Relaxed surfaces of ZrTiSiMn3 (P63mc)

Miller indices refer to the conventional cell with roughly a = 5.1 Å, c = 7.7 Å. A slab's termination, or an adsorbate's site, needn't be the most stable one. Unless it was free, the lattice is the bulk crystal's, which may come from another functional.

A (0001) slab (24 Mn, 8 Si, 8 Ti and 8 Zr atoms, net moment 10.2 μB), relaxed in r2SCAN with the first 22 atoms held:
48
Lattice="5.0764 0 0 0 8.4817 0 0 0 31.3682" pbc="T T F"
Zr 2.538 1.395 12.109
Zr 0 5.635 12.109
Mn 0 1.424 13.649
Mn 1.252 3.488 13.64
Mn 3.824 3.488 13.64
Mn 2.538 5.665 13.649
Mn 1.286 7.728 13.64
Mn 3.791 7.728 13.64
Ti 2.538 1.405 15.19
Ti 0 5.646 15.19
Si 2.538 4.234 15.684
Si 0 8.474 15.684
Zr 0 2.846 16.201
Zr 2.538 7.087 16.201
Mn 1.286 0.753 17.732
Mn 3.791 0.753 17.732
Mn 2.538 2.817 17.741
Mn 1.252 4.994 17.732
Mn 3.824 4.994 17.732
Mn 0 7.058 17.741
Ti 0 2.836 19.283
Ti 2.538 7.077 19.283
Si 0 0.017 7.576
Zr 0 2.702 8.102
Zr 2.538 7.317 8.082
Mn 2.538 2.826 9.54
Mn 1.276 4.963 9.521
Mn 3.801 4.963 9.521
Mn 0 7.021 9.509
Mn 1.278 0.768 9.587
Mn 3.798 0.768 9.587
Ti 0 2.841 11.049
Ti 2.538 7.077 11.051
Si 2.538 4.235 11.61
Si 0 8.474 11.586
Si 0 0.029 19.762
Si 2.538 4.26 19.792
Zr 2.538 1.405 20.303
Zr 0 5.655 20.331
Mn 0 1.437 21.839
Mn 1.262 3.471 21.814
Mn 3.814 3.471 21.814
Mn 2.538 5.705 21.898
Mn 1.271 7.77 21.89
Mn 3.806 7.77 21.89
Ti 2.538 1.771 23.182
Ti 0 5.236 23.206
Si 2.538 4.278 23.797

A (0001) slab (12 Mn, 4 Si, 4 Ti and 4 Zr atoms, net moment 4.8 μB), relaxed in r2SCAN with the first 10 atoms held:
24
Lattice="4.9424 0 0 -2.3353 4.3558 0 0 0 30.8746" pbc="T T F"
Zr 0.107 2.894 12.109
Mn 1.307 0.716 13.64
Mn 3.72 0.731 13.649
Mn 2.593 2.866 13.64
Ti 0.098 2.899 15.19
Si -2.329 4.352 15.684
Zr 2.5 1.462 16.201
Mn 0.014 1.49 17.732
Mn -1.113 3.624 17.741
Mn 1.3 3.639 17.732
Si 4.911 0.019 7.566
Zr 2.49 1.468 7.953
Mn -1.1 3.616 9.517
Mn -0.003 1.486 9.564
Mn 1.296 3.657 9.564
Ti 2.502 1.461 11.025
Si -2.335 4.355 11.595
Ti 2.504 1.459 19.271
Si 4.925 0.011 19.772
Zr 0.097 2.9 20.309
Mn 1.287 0.721 21.877
Mn 3.737 0.722 21.889
Mn 2.579 2.881 21.877
Ti 0.113 2.891 23.098

A (11-23) slab (36 Mn, 12 Si, 12 Ti and 12 Zr atoms, net moment 15.5 μB), relaxed in r2SCAN with the first 29 atoms held:
72
Lattice="8.7159 0 0 4.1269 11.0403 0 0 0 25.9975" pbc="T T F"
Zr 5.974 0.106 11.025
Mn 8.113 2.092 11.113
Mn 3.742 2.059 11.162
Mn 7.226 7.558 11.174
Ti 1.534 4.042 11.269
Si 4.439 4.408 11.601
Mn 1.644 1.252 12.041
Zr 7.331 4.775 11.965
Mn 9.473 6.718 12.101
Mn 5.128 6.763 12.064
Ti 11.617 8.724 12.195
Si 8.712 9.09 12.526
Mn 3.832 0.434 12.944
Zr 5.82 9.489 12.856
Mn 8.177 0.402 12.993
Mn 2.945 5.9 13.005
Ti 5.969 2.385 13.1
Si 8.874 2.75 13.432
Zr 3.05 3.117 13.796
Mn 5.192 5.06 13.932
Mn 9.563 5.105 13.895
Mn 10.206 10.635 13.872
Ti 7.336 7.066 14.026
Si 4.431 7.432 14.357
Zr 10.255 7.831 14.687
Mn 7.38 4.242 14.836
Mn 3.678 9.817 14.775
Mn 8.023 9.784 14.824
Ti 1.688 0.727 14.931
Mn 3.74 5.435 7.355
Ti 10.302 7.481 7.798
Si 4.352 7.7 8.05
Mn 10.194 4.664 8.342
Mn 9.158 10.059 8.327
Mn 5.027 10.177 8.275
Zr 7.159 7.97 8.36
Ti 7.315 0.992 8.71
Si 4.445 1.33 8.967
Zr 1.598 1.773 9.206
Mn 8.02 3.746 9.2
Mn 3.747 3.757 9.221
Mn 11.531 9.277 9.265
Ti 5.807 5.744 9.557
Si 8.696 6.1 9.774
Mn 5.942 2.926 10.19
Zr 2.908 6.443 10.155
Mn 9.391 8.458 10.221
Mn 5.09 8.424 10.26
Ti 7.156 10.367 10.43
Si 4.297 10.763 10.679
Si 4.563 1.078 15.251
Zr 7.454 1.442 15.592
Mn 5.267 3.438 15.671
Mn 5.939 8.989 15.693
Mn 9.603 3.386 15.822
Ti 3.081 5.381 15.831
Si 8.874 5.748 16.231
Zr 5.985 6.157 16.457
Mn 8.153 8.158 16.58
Mn 3.076 2.545 16.66
Mn 3.757 8.135 16.731
Ti 10.229 10.153 16.674
Si 4.489 10.493 16.989
Zr 7.32 10.768 17.394
Ti 7.415 3.603 17.505
Mn 5.297 1.679 17.642
Mn 0.987 1.705 17.677
Mn 10.337 7.279 17.655
Si 4.637 4.115 17.883
Zr 1.814 4.416 18.234
Mn 7.508 0.769 18.53
Mn 3.884 6.353 18.546
